Relaxed structures from a DFT study of an adlayer of BH on Rh(111)

They can include metastable forms and reference structures, such as a clean host or a free molecule. Learned potentials proposed many of the starting structures, and made any amorphous part.

A slab (B16H16Rh64), relaxed in rev-vdW-DF2 with the first 32 atoms held:
96
Lattice="10.7803 0 0 -5.3901 9.336 0 0 0 22.5" pbc="T T F"
Rh 0 1.556 6
Rh 2.695 1.556 6
Rh 5.39 1.556 6
Rh 8.085 1.556 6
Rh -1.347 3.89 6
Rh 1.347 3.89 6
Rh 4.043 3.89 6
Rh 6.738 3.89 6
Rh -2.695 6.224 6
Rh 0 6.224 6
Rh 2.695 6.224 6
Rh 5.39 6.224 6
Rh -4.043 8.558 6
Rh -1.348 8.558 6
Rh 1.348 8.558 6
Rh 4.043 8.558 6
Rh 1.347 0.778 8.2
Rh 4.043 0.778 8.2
Rh 6.738 0.778 8.2
Rh 9.433 0.778 8.2
Rh 0 3.112 8.2
Rh 2.695 3.112 8.2
Rh 5.39 3.112 8.2
Rh 8.085 3.112 8.2
Rh -1.347 5.446 8.2
Rh 1.347 5.446 8.2
Rh 4.043 5.446 8.2
Rh 6.738 5.446 8.2
Rh -2.695 7.78 8.2
Rh 0 7.78 8.2
Rh 2.695 7.78 8.2
Rh 5.39 7.78 8.2
Rh 0.002 -0.001 10.375
Rh 2.697 -0.001 10.375
Rh -1.346 2.333 10.375
Rh 1.349 2.333 10.375
Rh 4.044 2.333 10.375
Rh 6.739 2.333 10.375
Rh -2.693 4.667 10.375
Rh 0.002 4.667 10.375
Rh 2.697 4.667 10.375
Rh 5.392 4.667 10.375
Rh -4.041 7.001 10.375
Rh -1.346 7.001 10.375
Rh 1.349 7.001 10.375
Rh 4.044 7.001 10.375
Rh 0.002 9.335 10.375
Rh 2.697 9.335 10.375
Rh 0.009 1.551 12.696
Rh 2.704 1.551 12.696
Rh 5.399 1.551 12.696
Rh 8.094 1.551 12.696
Rh -1.339 3.885 12.695
Rh 1.356 3.885 12.696
Rh 4.051 3.885 12.696
Rh 6.746 3.885 12.696
Rh -2.686 6.219 12.696
Rh 0.009 6.219 12.695
Rh 2.704 6.219 12.695
Rh 5.399 6.219 12.696
Rh -4.034 8.553 12.695
Rh -1.339 8.553 12.696
Rh 1.356 8.553 12.696
Rh 4.051 8.553 12.695
B -1.342 2.331 14.121
B 1.353 2.331 14.121
B 4.048 2.331 14.121
B 6.743 2.331 14.121
B -2.689 4.665 14.121
B 0.005 4.665 14.121
B 2.701 4.665 14.121
B 5.396 4.665 14.121
B -4.037 6.999 14.121
B -1.343 7 14.122
B 1.352 6.998 14.121
B 4.048 6.999 14.121
B -5.385 9.333 14.121
B -2.69 9.333 14.121
B 0.006 9.333 14.121
B 2.7 9.333 14.121
H -1.339 2.33 15.319
H 1.356 2.33 15.319
H 4.051 2.329 15.319
H 6.746 2.329 15.319
H -2.686 4.662 15.319
H 0.008 4.665 15.319
H 2.703 4.663 15.319
H 5.399 4.663 15.319
H -4.035 6.998 15.319
H -1.34 6.998 15.319
H 1.355 6.996 15.319
H 4.051 6.997 15.319
H -5.382 9.331 15.319
H -2.687 9.332 15.319
H 0.009 9.331 15.319
H 2.703 9.331 15.319

A slab (B16H16Rh64), relaxed in rev-vdW-DF2 with the first 32 atoms held:
96
Lattice="10.7803 0 0 -5.3901 9.336 0 0 0 22.5" pbc="T T F"
Rh 0 1.556 6
Rh 2.695 1.556 6
Rh 5.39 1.556 6
Rh 8.085 1.556 6
Rh -1.347 3.89 6
Rh 1.347 3.89 6
Rh 4.043 3.89 6
Rh 6.738 3.89 6
Rh -2.695 6.224 6
Rh 0 6.224 6
Rh 2.695 6.224 6
Rh 5.39 6.224 6
Rh -4.043 8.558 6
Rh -1.348 8.558 6
Rh 1.348 8.558 6
Rh 4.043 8.558 6
Rh 1.347 0.778 8.2
Rh 4.043 0.778 8.2
Rh 6.738 0.778 8.2
Rh 9.433 0.778 8.2
Rh 0 3.112 8.2
Rh 2.695 3.112 8.2
Rh 5.39 3.112 8.2
Rh 8.085 3.112 8.2
Rh -1.347 5.446 8.2
Rh 1.347 5.446 8.2
Rh 4.043 5.446 8.2
Rh 6.738 5.446 8.2
Rh -2.695 7.78 8.2
Rh 0 7.78 8.2
Rh 2.695 7.78 8.2
Rh 5.39 7.78 8.2
Rh 0.002 -0.001 10.369
Rh 2.696 -0.001 10.369
Rh 5.392 -0.001 10.369
Rh 8.087 -0.001 10.369
Rh -1.346 2.333 10.369
Rh 1.349 2.333 10.369
Rh 4.044 2.333 10.369
Rh 6.739 2.333 10.369
Rh -2.694 4.667 10.369
Rh 0.002 4.667 10.369
Rh 2.696 4.667 10.369
Rh 5.392 4.668 10.369
Rh -4.041 7.001 10.369
Rh -1.346 7.001 10.369
Rh 1.349 7.001 10.369
Rh 4.044 7.001 10.369
Rh 0.012 1.55 12.725
Rh 2.707 1.55 12.725
Rh 5.402 1.55 12.725
Rh 8.097 1.55 12.725
Rh -1.336 3.884 12.725
Rh 1.359 3.884 12.724
Rh 4.054 3.884 12.725
Rh 6.749 3.884 12.725
Rh -2.683 6.218 12.725
Rh 0.012 6.218 12.725
Rh 2.707 6.218 12.725
Rh 5.402 6.218 12.725
Rh -4.031 8.552 12.725
Rh -1.336 8.552 12.725
Rh 1.359 8.552 12.725
Rh 4.054 8.552 12.725
B 1.36 0.771 14.155
B 4.055 0.771 14.155
B 6.75 0.771 14.155
B 9.446 0.771 14.155
B 0.013 3.106 14.155
B 2.708 3.106 14.155
B 5.403 3.105 14.155
B 8.098 3.105 14.155
B -1.335 5.439 14.155
B 1.36 5.439 14.155
B 4.056 5.439 14.155
B 6.75 5.439 14.155
B -2.682 7.773 14.155
B 0.013 7.773 14.155
B 2.708 7.774 14.155
B 5.402 7.773 14.155
H 1.357 0.773 15.353
H 4.052 0.773 15.353
H 6.747 0.773 15.353
H 9.442 0.773 15.353
H 0.01 3.107 15.353
H 2.705 3.107 15.353
H 5.4 3.107 15.353
H 8.095 3.107 15.353
H -1.338 5.441 15.353
H 1.357 5.441 15.353
H 4.052 5.441 15.353
H 6.747 5.441 15.353
H -2.685 7.775 15.353
H 0.01 7.775 15.353
H 2.705 7.775 15.353
H 5.4 7.775 15.353

A slab (B18H18Rh64), relaxed in rev-vdW-DF2 with the first 32 atoms held:
100
Lattice="10.7803 0 0 -5.3901 9.336 0 0 0 22.5" pbc="T T F"
Rh 0 1.556 6
Rh 2.695 1.556 6
Rh 5.39 1.556 6
Rh 8.085 1.556 6
Rh -1.347 3.89 6
Rh 1.347 3.89 6
Rh 4.043 3.89 6
Rh 6.738 3.89 6
Rh -2.695 6.224 6
Rh 0 6.224 6
Rh 2.695 6.224 6
Rh 5.39 6.224 6
Rh -4.043 8.558 6
Rh -1.348 8.558 6
Rh 1.348 8.558 6
Rh 4.043 8.558 6
Rh 1.347 0.778 8.2
Rh 4.043 0.778 8.2
Rh 6.738 0.778 8.2
Rh 9.433 0.778 8.2
Rh 0 3.112 8.2
Rh 2.695 3.112 8.2
Rh 5.39 3.112 8.2
Rh 8.085 3.112 8.2
Rh -1.347 5.446 8.2
Rh 1.347 5.446 8.2
Rh 4.043 5.446 8.2
Rh 6.738 5.446 8.2
Rh -2.695 7.78 8.2
Rh 0 7.78 8.2
Rh 2.695 7.78 8.2
Rh 5.39 7.78 8.2
Rh 4.041 2.335 10.343
Rh 6.744 2.334 10.342
Rh 0.003 9.331 10.342
Rh 0.003 0.01 10.394
Rh -1.34 2.337 10.387
Rh 1.344 2.337 10.387
Rh -2.685 4.668 10.389
Rh 0.003 4.666 10.413
Rh 2.69 4.669 10.387
Rh 5.392 4.673 10.354
Rh -4.027 6.993 10.398
Rh -1.343 6.993 10.389
Rh 1.349 6.994 10.387
Rh 4.035 6.994 10.394
Rh -2.699 9.332 10.354
Rh 2.703 9.331 10.354
Rh 2.716 1.54 12.623
Rh 8.069 1.538 12.625
Rh 5.393 1.554 12.584
Rh 4.067 3.88 12.623
Rh 6.719 3.877 12.624
Rh -1.346 8.58 12.624
Rh 1.355 8.581 12.625
Rh 5.394 6.232 12.682
Rh -4.048 8.55 12.682
Rh 4.055 8.551 12.684
Rh 0.002 1.539 12.83
Rh -1.377 3.868 12.808
Rh 1.381 3.871 12.816
Rh -2.702 6.228 12.83
Rh 2.711 6.23 12.83
Rh 0.004 6.261 12.808
B 5.39 0.053 14.034
B 4.088 2.308 14.032
B 6.691 2.307 14.035
B 2.693 0 14.065
B 5.389 4.67 14.065
B 2.698 9.334 14.069
B 1.566 2.187 14.188
B 9.215 2.189 14.19
B 2.932 4.552 14.188
B 7.851 4.556 14.188
B 4.115 7.043 14.157
B 6.666 7.043 14.155
B -1.367 7.261 14.188
B 1.364 7.262 14.19
B 5.39 9.253 14.157
B 0.001 3.212 14.277
B -1.252 5.391 14.274
B 1.261 5.395 14.277
H 5.392 0.1 15.229
H 4.131 2.283 15.226
H 6.651 2.282 15.229
H 2.714 0.009 15.26
H 8.069 0.009 15.264
H 5.391 4.647 15.26
H 1.761 2.073 15.364
H 9.016 2.076 15.364
H 3.127 4.441 15.364
H 7.657 4.44 15.363
H 4.112 7.041 15.355
H 6.671 7.041 15.353
H -1.364 7.487 15.363
H 1.362 7.492 15.364
H 5.391 9.256 15.355
H 0.001 3.412 15.455
H -1.074 5.288 15.451
H 1.088 5.295 15.456

A slab (B18H18Rh64), relaxed in rev-vdW-DF2 with the first 32 atoms held:
100
Lattice="10.7803 0 0 -5.3901 9.336 0 0 0 22.5" pbc="T T F"
Rh 0 1.556 6
Rh 2.695 1.556 6
Rh 5.39 1.556 6
Rh 8.085 1.556 6
Rh -1.347 3.89 6
Rh 1.347 3.89 6
Rh 4.043 3.89 6
Rh 6.738 3.89 6
Rh -2.695 6.224 6
Rh 0 6.224 6
Rh 2.695 6.224 6
Rh 5.39 6.224 6
Rh -4.043 8.558 6
Rh -1.348 8.558 6
Rh 1.348 8.558 6
Rh 4.043 8.558 6
Rh 1.347 0.778 8.2
Rh 4.043 0.778 8.2
Rh 6.738 0.778 8.2
Rh 9.433 0.778 8.2
Rh 0 3.112 8.2
Rh 2.695 3.112 8.2
Rh 5.39 3.112 8.2
Rh 8.085 3.112 8.2
Rh -1.347 5.446 8.2
Rh 1.347 5.446 8.2
Rh 4.043 5.446 8.2
Rh 6.738 5.446 8.2
Rh -2.695 7.78 8.2
Rh 0 7.78 8.2
Rh 2.695 7.78 8.2
Rh 5.39 7.78 8.2
Rh 0.007 0.007 10.38
Rh 8.09 0.009 10.372
Rh 1.345 2.329 10.385
Rh 4.044 2.334 10.352
Rh 6.75 2.332 10.37
Rh -2.681 4.661 10.39
Rh -0.011 4.66 10.404
Rh 2.697 4.671 10.356
Rh 5.395 4.669 10.357
Rh -4.037 7.001 10.376
Rh -1.351 6.993 10.372
Rh 1.344 7.003 10.362
Rh 4.047 7 10.357
Rh -2.698 9.327 10.37
Rh -0.002 9.328 10.353
Rh -1.325 2.338 10.454
Rh 5.382 1.534 12.621
Rh 1.403 3.925 12.639
Rh 6.714 3.871 12.639
Rh 1.346 8.567 12.649
Rh 4.02 8.557 12.639
Rh 2.723 1.551 12.652
Rh 4.062 3.891 12.66
Rh -2.694 6.232 12.703
Rh 0.017 6.241 12.675
Rh 2.71 6.242 12.665
Rh 5.395 6.226 12.669
Rh -4.037 8.548 12.709
Rh -1.346 8.551 12.681
Rh 0.07 1.585 12.846
Rh 8.094 1.567 12.758
Rh -1.298 3.89 13.077
B 5.326 9.252 14.028
B 2.708 0.014 14.104
B 5.387 -0.001 14.082
B 4.071 2.324 14.069
B 6.618 2.309 14.069
B 1.575 2.465 14.117
B 2.765 4.706 14.084
B 5.385 4.674 14.086
B 7.886 4.725 14.057
B -1.328 7.01 14.107
B 1.359 7.041 14.088
B 4.048 7.016 14.086
B 6.717 6.994 14.126
B 2.668 9.305 14.103
B 0.291 4.811 14.163
B 9.168 2.198 14.461
B -0.298 1.345 15.07
B -1.855 3.867 15.217
H 2.708 0.036 15.303
H 5.407 0.018 15.28
H 4.109 2.318 15.265
H 6.512 2.339 15.263
H 1.812 2.648 15.269
H 2.819 4.726 15.279
H 5.375 4.674 15.286
H 0.525 4.903 15.326
H -1.321 6.997 15.307
H 4.054 7.017 15.286
H 6.703 6.992 15.327
H 1.384 7.08 15.284
H 2.644 9.206 15.298
H 5.022 9.324 15.285
H 7.757 4.557 15.352
H 8.46 2.709 15.548
H 0.305 1.587 16.074
H -1.254 4.28 16.159

A slab (B18H18Rh64), relaxed in rev-vdW-DF2 with the first 32 atoms held:
100
Lattice="10.7803 0 0 -5.3901 9.336 0 0 0 22.5" pbc="T T F"
Rh 0 1.556 6
Rh 2.695 1.556 6
Rh 5.39 1.556 6
Rh 8.085 1.556 6
Rh -1.347 3.89 6
Rh 1.347 3.89 6
Rh 4.043 3.89 6
Rh 6.738 3.89 6
Rh -2.695 6.224 6
Rh 0 6.224 6
Rh 2.695 6.224 6
Rh 5.39 6.224 6
Rh -4.043 8.558 6
Rh -1.348 8.558 6
Rh 1.348 8.558 6
Rh 4.043 8.558 6
Rh 1.347 0.778 8.2
Rh 4.043 0.778 8.2
Rh 6.738 0.778 8.2
Rh 9.433 0.778 8.2
Rh 0 3.112 8.2
Rh 2.695 3.112 8.2
Rh 5.39 3.112 8.2
Rh 8.085 3.112 8.2
Rh -1.347 5.446 8.2
Rh 1.347 5.446 8.2
Rh 4.043 5.446 8.2
Rh 6.738 5.446 8.2
Rh -2.695 7.78 8.2
Rh 0 7.78 8.2
Rh 2.695 7.78 8.2
Rh 5.39 7.78 8.2
Rh 0.002 0.003 10.368
Rh 8.085 0.002 10.367
Rh 1.345 2.334 10.359
Rh 4.045 2.333 10.355
Rh 6.742 2.34 10.364
Rh -1.353 2.361 10.4
Rh -2.69 4.681 10.406
Rh -0.004 4.672 10.39
Rh 2.696 4.668 10.36
Rh 5.401 4.672 10.359
Rh -4.023 6.99 10.42
Rh -1.354 6.993 10.388
Rh 1.329 6.993 10.39
Rh 4.043 6.999 10.364
Rh -2.698 9.326 10.357
Rh 0.002 9.333 10.354
Rh 2.698 1.552 12.634
Rh 5.39 1.553 12.641
Rh 1.387 3.86 12.642
Rh 4.058 3.883 12.635
Rh -1.351 8.596 12.617
Rh -0.004 1.543 12.666
Rh 8.081 1.533 12.685
Rh 6.725 3.87 12.666
Rh 2.703 6.222 12.66
Rh 5.352 6.231 12.663
Rh -4.074 8.57 12.683
Rh 1.359 8.56 12.671
Rh 4.034 8.556 12.69
Rh 0.05 6.225 12.799
Rh -1.35 3.83 12.856
Rh -2.838 6.268 13.331
B 2.671 0.026 14.056
B 5.402 0.025 14.067
B 10.761 0.028 14.116
B 9.437 2.191 14.146
B 1.364 2.286 14.07
B 4.032 2.337 14.063
B 6.704 2.278 14.088
B 2.752 4.664 14.065
B 5.375 4.675 14.072
B 1.447 7.047 14.121
B 3.995 6.994 14.109
B -1.179 7.295 14.11
B 2.681 9.329 14.119
B 0.282 4.505 14.212
B 7.871 4.35 14.294
B -1.237 5.372 14.318
B 6.342 7.187 14.255
H 2.694 0.019 15.256
H -0.043 0.09 15.31
H 5.408 0.063 15.267
H 6.651 2.214 15.281
H 9.45 2.176 15.344
H 1.387 2.255 15.267
H 4.034 2.335 15.261
H 2.795 4.658 15.261
H 5.354 4.676 15.271
H 1.447 7.041 15.322
H 3.923 6.977 15.303
H 2.677 9.323 15.316
H 0.554 4.398 15.38
B -1.988 6.516 15.414
H 6.148 7.288 15.427
H -1.098 7.517 15.433
H 7.773 4.11 15.466
H -1.198 5.499 15.678
H -2.673 6.651 16.374

A slab (B18H18Rh64), relaxed in rev-vdW-DF2 with the first 32 atoms held:
100
Lattice="10.7803 0 0 -5.3901 9.336 0 0 0 22.5" pbc="T T F"
Rh 0 1.556 6
Rh 2.695 1.556 6
Rh 5.39 1.556 6
Rh 8.085 1.556 6
Rh -1.347 3.89 6
Rh 1.347 3.89 6
Rh 4.043 3.89 6
Rh 6.738 3.89 6
Rh -2.695 6.224 6
Rh 0 6.224 6
Rh 2.695 6.224 6
Rh 5.39 6.224 6
Rh -4.043 8.558 6
Rh -1.348 8.558 6
Rh 1.348 8.558 6
Rh 4.043 8.558 6
Rh 1.347 0.778 8.2
Rh 4.043 0.778 8.2
Rh 6.738 0.778 8.2
Rh 9.433 0.778 8.2
Rh 0 3.112 8.2
Rh 2.695 3.112 8.2
Rh 5.39 3.112 8.2
Rh 8.085 3.112 8.2
Rh -1.347 5.446 8.2
Rh 1.347 5.446 8.2
Rh 4.043 5.446 8.2
Rh 6.738 5.446 8.2
Rh -2.695 7.78 8.2
Rh 0 7.78 8.2
Rh 2.695 7.78 8.2
Rh 5.39 7.78 8.2
Rh 0.002 9.335 10.349
Rh 0.001 0.019 10.401
Rh -1.35 2.345 10.396
Rh 1.346 2.335 10.374
Rh 4.042 2.335 10.355
Rh 6.74 2.339 10.361
Rh -2.692 4.674 10.404
Rh 0.006 4.67 10.389
Rh 2.695 4.67 10.365
Rh 5.394 4.672 10.363
Rh -4.021 6.989 10.431
Rh -1.349 6.997 10.366
Rh 1.352 6.998 10.355
Rh 4.048 7.002 10.367
Rh -2.704 9.327 10.356
Rh 2.698 9.334 10.365
Rh 2.709 1.543 12.635
Rh 5.384 1.55 12.625
Rh 0.034 6.223 12.649
Rh -1.352 8.589 12.604
Rh 8.055 1.518 12.671
Rh 1.359 3.865 12.703
Rh 4.029 3.888 12.659
Rh 6.696 3.868 12.665
Rh 2.688 6.208 12.658
Rh 5.351 6.226 12.679
Rh 1.347 8.54 12.653
Rh 4.031 8.55 12.694
Rh -4.08 8.563 12.7
Rh -0.003 1.551 12.83
Rh -1.388 3.848 12.805
Rh -2.807 6.251 13.267
B 5.399 0.017 14.053
B 4.06 2.337 14.064
B 6.679 2.284 14.078
B 2.687 4.676 14.095
B 5.348 4.672 14.089
B -1.096 5.364 14.148
B 1.375 6.974 14.077
B 3.985 6.985 14.108
B -1.112 7.245 14.053
B -2.7 9.322 14.052
B 2.655 9.287 14.104
B 1.55 2.248 14.17
B 9.269 2.182 14.197
B 5.358 9.283 14.166
B 0.053 3.357 14.264
B 7.865 4.372 14.264
B 6.398 7.147 14.258
H 5.403 0.057 15.252
H 1.74 2.112 15.345
H 6.627 2.227 15.271
H 4.091 2.32 15.26
H 2.683 4.665 15.294
H 5.345 4.669 15.288
H 1.361 6.969 15.278
H 3.915 6.965 15.303
H -2.656 9.3 15.251
H 2.634 9.276 15.301
H 10.712 0.005 15.362
H 9.118 2.086 15.381
H 0.091 3.587 15.444
H 7.82 4.145 15.44
B -1.823 6.388 15.358
H 6.24 7.212 15.441
H -0.992 7.436 15.385
H -0.949 5.379 15.499
H -2.472 6.441 16.351

A slab (B20H20Rh64), relaxed in rev-vdW-DF2 with the first 32 atoms held:
104
Lattice="10.7803 0 0 -5.3901 9.336 0 0 0 22.5" pbc="T T F"
Rh 0 1.556 6
Rh 2.695 1.556 6
Rh 5.39 1.556 6
Rh 8.085 1.556 6
Rh -1.347 3.89 6
Rh 1.347 3.89 6
Rh 4.043 3.89 6
Rh 6.738 3.89 6
Rh -2.695 6.224 6
Rh 0 6.224 6
Rh 2.695 6.224 6
Rh 5.39 6.224 6
Rh -4.043 8.558 6
Rh -1.348 8.558 6
Rh 1.348 8.558 6
Rh 4.043 8.558 6
Rh 1.347 0.778 8.2
Rh 4.043 0.778 8.2
Rh 6.738 0.778 8.2
Rh 9.433 0.778 8.2
Rh 0 3.112 8.2
Rh 2.695 3.112 8.2
Rh 5.39 3.112 8.2
Rh 8.085 3.112 8.2
Rh -1.347 5.446 8.2
Rh 1.347 5.446 8.2
Rh 4.043 5.446 8.2
Rh 6.738 5.446 8.2
Rh -2.695 7.78 8.2
Rh 0 7.78 8.2
Rh 2.695 7.78 8.2
Rh 5.39 7.78 8.2
Rh 2.697 0.008 10.337
Rh 2.697 4.667 10.331
Rh -1.342 6.999 10.336
Rh 6.732 6.996 10.337
Rh 5.413 0.009 10.382
Rh 8.089 0.01 10.428
Rh 10.763 0.01 10.381
Rh 1.341 2.326 10.367
Rh 4.057 2.322 10.369
Rh 6.758 2.322 10.435
Rh 9.426 2.326 10.428
Rh 8.089 4.644 10.382
Rh -0.012 4.665 10.367
Rh 5.407 4.661 10.369
Rh 1.344 7.014 10.367
Rh 4.046 7.011 10.368
Rh 1.358 3.899 12.581
Rh 4.032 3.896 12.581
Rh -2.695 6.237 12.613
Rh 2.692 6.211 12.581
Rh -4.041 8.557 12.612
Rh -1.359 8.552 12.613
Rh 2.692 1.558 12.699
Rh 0 6.224 12.702
Rh 5.387 6.226 12.699
Rh 0.02 1.566 12.803
Rh 5.362 1.561 12.803
Rh -1.336 3.909 12.811
Rh 6.719 3.912 12.803
Rh 1.337 8.539 12.811
Rh 4.044 8.536 12.803
Rh 8.08 1.559 13.437
B 2.693 4.67 14.001
B -2.7 7.783 14.038
B 1.428 0.602 14.139
B 3.962 0.602 14.139
B 1.415 2.515 14.117
B 3.959 2.516 14.117
B 0.192 4.642 14.121
B 5.191 4.649 14.117
B -1.463 5.605 14.144
B 6.849 5.604 14.139
B 1.466 6.849 14.121
B 3.919 6.853 14.117
B -0.196 7.8 14.144
B 5.582 7.798 14.139
B 6.43 0.608 14.397
B 9.736 0.603 14.388
B -1.053 2.505 14.402
B 6.429 2.512 14.393
B 8.079 3.463 14.397
B 2.694 8.995 14.402
H 2.692 4.67 15.192
H -2.7 7.783 15.229
H 1.516 0.441 15.318
H 3.872 0.44 15.319
H 1.504 2.684 15.295
H 3.873 2.685 15.296
H 0.381 4.636 15.3
H 5.002 4.639 15.296
H -1.559 5.765 15.323
H 6.944 5.763 15.319
H 1.566 6.688 15.3
H 3.818 6.691 15.295
H -0.382 7.803 15.323
H 5.766 7.803 15.318
H 6.11 0.422 15.536
H 10.061 0.415 15.525
H -0.737 2.69 15.542
H 6.11 2.696 15.533
H 8.079 3.833 15.535
H 2.692 8.629 15.542

A slab (B20H20Rh64), relaxed in rev-vdW-DF2 with the first 32 atoms held:
104
Lattice="10.7803 0 0 -5.3901 9.336 0 0 0 22.5" pbc="T T F"
Rh 0 1.556 6
Rh 2.695 1.556 6
Rh 5.39 1.556 6
Rh 8.085 1.556 6
Rh -1.347 3.89 6
Rh 1.347 3.89 6
Rh 4.043 3.89 6
Rh 6.738 3.89 6
Rh -2.695 6.224 6
Rh 0 6.224 6
Rh 2.695 6.224 6
Rh 5.39 6.224 6
Rh -4.043 8.558 6
Rh -1.348 8.558 6
Rh 1.348 8.558 6
Rh 4.043 8.558 6
Rh 1.347 0.778 8.2
Rh 4.043 0.778 8.2
Rh 6.738 0.778 8.2
Rh 9.433 0.778 8.2
Rh 0 3.112 8.2
Rh 2.695 3.112 8.2
Rh 5.39 3.112 8.2
Rh 8.085 3.112 8.2
Rh -1.347 5.446 8.2
Rh 1.347 5.446 8.2
Rh 4.043 5.446 8.2
Rh 6.738 5.446 8.2
Rh -2.695 7.78 8.2
Rh 0 7.78 8.2
Rh 2.695 7.78 8.2
Rh 5.39 7.78 8.2
Rh 2.699 0.01 10.331
Rh -1.337 6.996 10.347
Rh -0.007 0.015 10.382
Rh 5.4 0.004 10.396
Rh 8.089 0 10.374
Rh 1.34 2.322 10.366
Rh 4.056 2.324 10.368
Rh 6.741 2.332 10.378
Rh 9.426 2.337 10.367
Rh -0.012 4.661 10.385
Rh 2.696 4.663 10.356
Rh 5.409 4.665 10.38
Rh 8.083 4.664 10.394
Rh -4.047 7.016 10.357
Rh 1.348 7.016 10.385
Rh 4.047 7.013 10.382
Rh 8.075 1.541 12.454
Rh 2.695 1.517 12.619
Rh 1.353 3.828 12.627
Rh 4.05 3.868 12.602
Rh 2.706 6.197 12.62
Rh -4.034 8.542 12.579
Rh -1.349 8.545 12.627
Rh -2.683 6.214 12.652
Rh 0.019 6.2 12.713
Rh 5.407 6.213 12.708
Rh -0.04 1.538 12.761
Rh 5.413 1.532 12.908
Rh 6.752 3.843 12.9
Rh -1.352 3.855 12.873
Rh 1.38 8.563 12.9
Rh 4.049 8.567 12.87
B 2.681 4.616 14.024
B -2.764 7.847 14.05
B 1.404 2.22 14.077
B 3.916 2.466 14.116
B 5.2 4.637 14.14
B 3.971 6.843 14.142
B 5.628 7.875 14.146
B 3.845 0.589 14.151
B 0.204 4.589 14.153
B -1.436 5.588 14.166
B 6.858 5.574 14.171
B 1.473 6.836 14.155
B -0.18 7.791 14.155
B 9.716 0.654 14.525
B -1.119 2.422 14.515
B 6.573 0.642 14.595
B 6.559 2.42 14.59
B 8.107 3.305 14.572
B 2.749 9.119 14.576
B 8.133 1.535 15.187
H 2.687 4.614 15.215
H -2.741 7.829 15.241
H 3.725 0.426 15.328
H 1.512 2.213 15.267
H 3.816 2.662 15.289
H 0.417 4.603 15.328
H 4.979 4.632 15.312
H -1.526 5.774 15.34
H 6.938 5.766 15.345
H 1.566 6.654 15.331
H 3.875 6.656 15.316
H -0.413 7.78 15.325
H 5.821 7.831 15.322
H 10.394 0.351 15.472
H -0.499 2.781 15.48
H 8.125 4.013 15.542
H 2.767 8.404 15.542
H 5.952 0.29 15.562
H 5.951 2.776 15.564
H 8.162 1.54 16.388

A slab (B20H20Rh64), relaxed in rev-vdW-DF2 with the first 32 atoms held:
104
Lattice="10.7803 0 0 -5.3901 9.336 0 0 0 22.5" pbc="T T F"
Rh 0 1.556 6
Rh 2.695 1.556 6
Rh 5.39 1.556 6
Rh 8.085 1.556 6
Rh -1.347 3.89 6
Rh 1.347 3.89 6
Rh 4.043 3.89 6
Rh 6.738 3.89 6
Rh -2.695 6.224 6
Rh 0 6.224 6
Rh 2.695 6.224 6
Rh 5.39 6.224 6
Rh -4.043 8.558 6
Rh -1.348 8.558 6
Rh 1.348 8.558 6
Rh 4.043 8.558 6
Rh 1.347 0.778 8.2
Rh 4.043 0.778 8.2
Rh 6.738 0.778 8.2
Rh 9.433 0.778 8.2
Rh 0 3.112 8.2
Rh 2.695 3.112 8.2
Rh 5.39 3.112 8.2
Rh 8.085 3.112 8.2
Rh -1.347 5.446 8.2
Rh 1.347 5.446 8.2
Rh 4.043 5.446 8.2
Rh 6.738 5.446 8.2
Rh -2.695 7.78 8.2
Rh 0 7.78 8.2
Rh 2.695 7.78 8.2
Rh 5.39 7.78 8.2
Rh 2.696 4.663 10.35
Rh -1.341 6.997 10.349
Rh -0.005 0.01 10.377
Rh 2.684 0.001 10.351
Rh 5.397 0.001 10.401
Rh 8.089 0.001 10.372
Rh 1.343 2.321 10.36
Rh 4.055 2.322 10.365
Rh 6.736 2.333 10.376
Rh 9.426 2.337 10.359
Rh -0.014 4.663 10.384
Rh 5.404 4.665 10.368
Rh 8.083 4.665 10.4
Rh -4.051 7.022 10.368
Rh 1.348 7.018 10.385
Rh 4.049 7.02 10.384
Rh 8.083 1.545 12.443
Rh 2.725 1.524 12.612
Rh 1.366 3.841 12.623
Rh 4.066 3.862 12.606
Rh 2.717 6.184 12.613
Rh 5.422 6.177 12.636
Rh -1.348 8.542 12.639
Rh -0.015 1.565 12.697
Rh -2.693 6.234 12.654
Rh 0.022 6.203 12.717
Rh -4.048 8.575 12.68
Rh 5.438 1.527 12.921
Rh 6.775 3.836 12.919
Rh -1.343 3.866 12.879
Rh 4.072 8.508 12.857
Rh 1.39 8.55 12.899
B 1.432 2.249 14.042
B 2.697 4.617 14.026
B 3.941 2.462 14.12
B 5.219 4.656 14.134
B 4.066 6.807 14.097
B -2.774 7.845 14.085
B 3.864 0.588 14.154
B 0.211 4.601 14.152
B -1.444 5.589 14.163
B 6.823 5.635 14.158
B 1.494 6.829 14.151
B -0.17 7.79 14.16
B 9.7 0.666 14.36
B 5.539 8.634 14.434
B -1.096 2.406 14.511
B 6.619 0.63 14.604
B 6.576 2.413 14.602
B 8.143 3.284 14.595
B 2.766 9.088 14.576
B 8.193 1.498 15.198
H 1.524 2.201 15.233
H 2.705 4.614 15.218
H 10.553 0.312 15.277
H 3.74 0.426 15.332
H 3.834 2.667 15.291
H 0.418 4.606 15.327
H 4.997 4.611 15.305
H -1.536 5.776 15.337
H 6.894 5.841 15.333
H 1.601 6.647 15.327
H 4.012 6.636 15.274
H -2.729 7.809 15.276
H -0.388 7.776 15.333
H 5.792 7.936 15.376
H -0.45 2.729 15.469
H 2.835 8.376 15.539
H 5.99 0.287 15.57
H 5.98 2.761 15.586
H 8.131 4.001 15.56
H 8.255 1.486 16.397
